Relaxed structures from a DFT study of CH2NH2 adsorbed on Hf/N-terminated HfN(100)

They can include metastable forms and reference structures, such as a clean host or a free molecule. Learned potentials proposed many of the starting structures, and made any amorphous part.

A slab (CH4Hf40N41), relaxed in rev-vdW-DF2 with the first 40 atoms held:
86
Lattice="10.1277 0 0 0 10.1277 0 0 0 22.5" pbc="T T F"
N 0.01 0 6
Hf 5.074 0 6
N 3.048 1.013 6
Hf 8.112 1.013 6
Hf 1.023 2.026 6
N 6.087 2.026 6
Hf 4.061 3.038 6
N 9.125 3.038 6
N 2.035 4.051 6
Hf 7.099 4.051 6
Hf 0.01 5.064 6
N 5.074 5.064 6
Hf 3.048 6.077 6
N 8.112 6.077 6
N 1.023 7.089 6
Hf 6.087 7.089 6
N 4.061 8.102 6
Hf 9.125 8.102 6
Hf 2.035 9.115 6
N 7.099 9.115 6
Hf 0.01 0 8.265
N 5.074 0 8.265
Hf 3.048 1.013 8.265
N 8.112 1.013 8.265
N 1.023 2.026 8.265
Hf 6.087 2.026 8.265
N 4.061 3.038 8.265
Hf 9.125 3.038 8.265
Hf 2.035 4.051 8.265
N 7.099 4.051 8.265
N 0.01 5.064 8.265
Hf 5.074 5.064 8.265
N 3.048 6.077 8.265
Hf 8.112 6.077 8.265
Hf 1.023 7.089 8.265
N 6.087 7.089 8.265
Hf 4.061 8.102 8.265
N 9.125 8.102 8.265
N 2.035 9.115 8.265
Hf 7.099 9.115 8.265
Hf 5.059 0.007 10.537
Hf 8.112 1.008 10.524
Hf 1.045 2.039 10.52
Hf 4.036 3.039 10.524
Hf 7.101 4.056 10.525
Hf 0.031 5.055 10.534
Hf 3.037 6.061 10.535
Hf 6.084 7.096 10.528
Hf 9.124 8.094 10.526
Hf 2.045 9.127 10.538
N 0.014 0.006 10.557
N 3.046 1.018 10.57
N 6.078 2.032 10.556
N 9.132 3.034 10.555
N 2.038 4.048 10.574
N 5.071 5.06 10.56
N 8.117 6.074 10.553
N 1.025 7.092 10.561
N 4.058 8.099 10.56
N 7.096 9.117 10.552
Hf 6.104 2.025 12.702
Hf 9.115 3.038 12.701
Hf 5.088 5.073 12.711
Hf 8.113 6.077 12.709
Hf 1.02 7.095 12.718
Hf 4.062 8.107 12.716
Hf 7.098 9.116 12.712
Hf 10.122 10.121 12.704
Hf 3.034 1.022 12.822
N 8.115 1.012 12.849
N 0.99 2.011 12.753
N 4.095 3.049 12.765
N 7.1 4.054 12.849
N 5.071 0.013 12.866
Hf 2.042 4.052 12.904
N 0.012 5.059 12.857
N 3.054 6.076 12.857
N 6.085 7.094 12.854
N 9.123 8.099 12.852
N 2.027 9.119 12.866
N 2.916 1.858 15.053
C 2.174 3.197 15.107
H 3.904 2.055 15.249
H 1.142 2.958 15.423
H 2.611 1.237 15.813
H 2.608 3.802 15.924

A slab (CH4Hf40N41), relaxed in rev-vdW-DF2 with the first 40 atoms held:
86
Lattice="10.1277 0 0 0 10.1277 0 0 0 22.5" pbc="T T F"
N 0.01 0 6
Hf 5.074 0 6
N 3.048 1.013 6
Hf 8.112 1.013 6
Hf 1.023 2.026 6
N 6.087 2.026 6
Hf 4.061 3.038 6
N 9.125 3.038 6
N 2.035 4.051 6
Hf 7.099 4.051 6
Hf 0.01 5.064 6
N 5.074 5.064 6
Hf 3.048 6.077 6
N 8.112 6.077 6
N 1.023 7.089 6
Hf 6.087 7.089 6
N 4.061 8.102 6
Hf 9.125 8.102 6
Hf 2.035 9.115 6
N 7.099 9.115 6
Hf 0.01 0 8.265
N 5.074 0 8.265
Hf 3.048 1.013 8.265
N 8.112 1.013 8.265
N 1.023 2.026 8.265
Hf 6.087 2.026 8.265
N 4.061 3.038 8.265
Hf 9.125 3.038 8.265
Hf 2.035 4.051 8.265
N 7.099 4.051 8.265
N 0.01 5.064 8.265
Hf 5.074 5.064 8.265
N 3.048 6.077 8.265
Hf 8.112 6.077 8.265
Hf 1.023 7.089 8.265
N 6.087 7.089 8.265
Hf 4.061 8.102 8.265
N 9.125 8.102 8.265
N 2.035 9.115 8.265
Hf 7.099 9.115 8.265
Hf 5.067 0 10.528
Hf 8.107 1.01 10.526
Hf 1.021 2.026 10.522
N 6.086 2.025 10.542
Hf 4.066 3.04 10.523
Hf 7.108 4.049 10.528
Hf 0.027 5.09 10.528
Hf 3.017 6.089 10.524
Hf 6.087 7.091 10.528
Hf 9.152 8.09 10.528
Hf 2.015 9.086 10.525
N 3.04 1.002 10.56
N 9.131 3.047 10.563
N 2.037 4.053 10.562
N 5.065 5.068 10.559
N 8.115 6.078 10.557
N 1.023 7.09 10.614
N 4.057 8.101 10.563
N 7.106 9.11 10.564
N 0.009 10.125 10.563
Hf 0.002 0.019 12.71
Hf 3.055 1.016 12.705
Hf 6.086 2.026 12.708
Hf 9.116 3.033 12.713
Hf 2.043 4.032 12.708
Hf 5.083 5.059 12.705
Hf 8.104 6.074 12.708
Hf 4.057 8.1 12.716
Hf 7.086 9.119 12.713
N 1.022 2.025 12.85
N 0.012 5.048 12.804
N 3.058 6.056 12.781
N 9.118 8.118 12.81
N 2.035 9.136 12.777
N 8.108 1.009 12.854
N 4.062 3.041 12.852
N 7.102 4.051 12.853
N 6.082 7.087 12.852
N 5.066 10.125 12.855
Hf 1.029 7.092 13.104
N 0.232 6.808 15.249
C 1.639 7.311 15.287
H 0.098 5.871 15.639
H 9.664 7.445 15.648
H 2.303 6.594 15.789
H 1.697 8.288 15.784
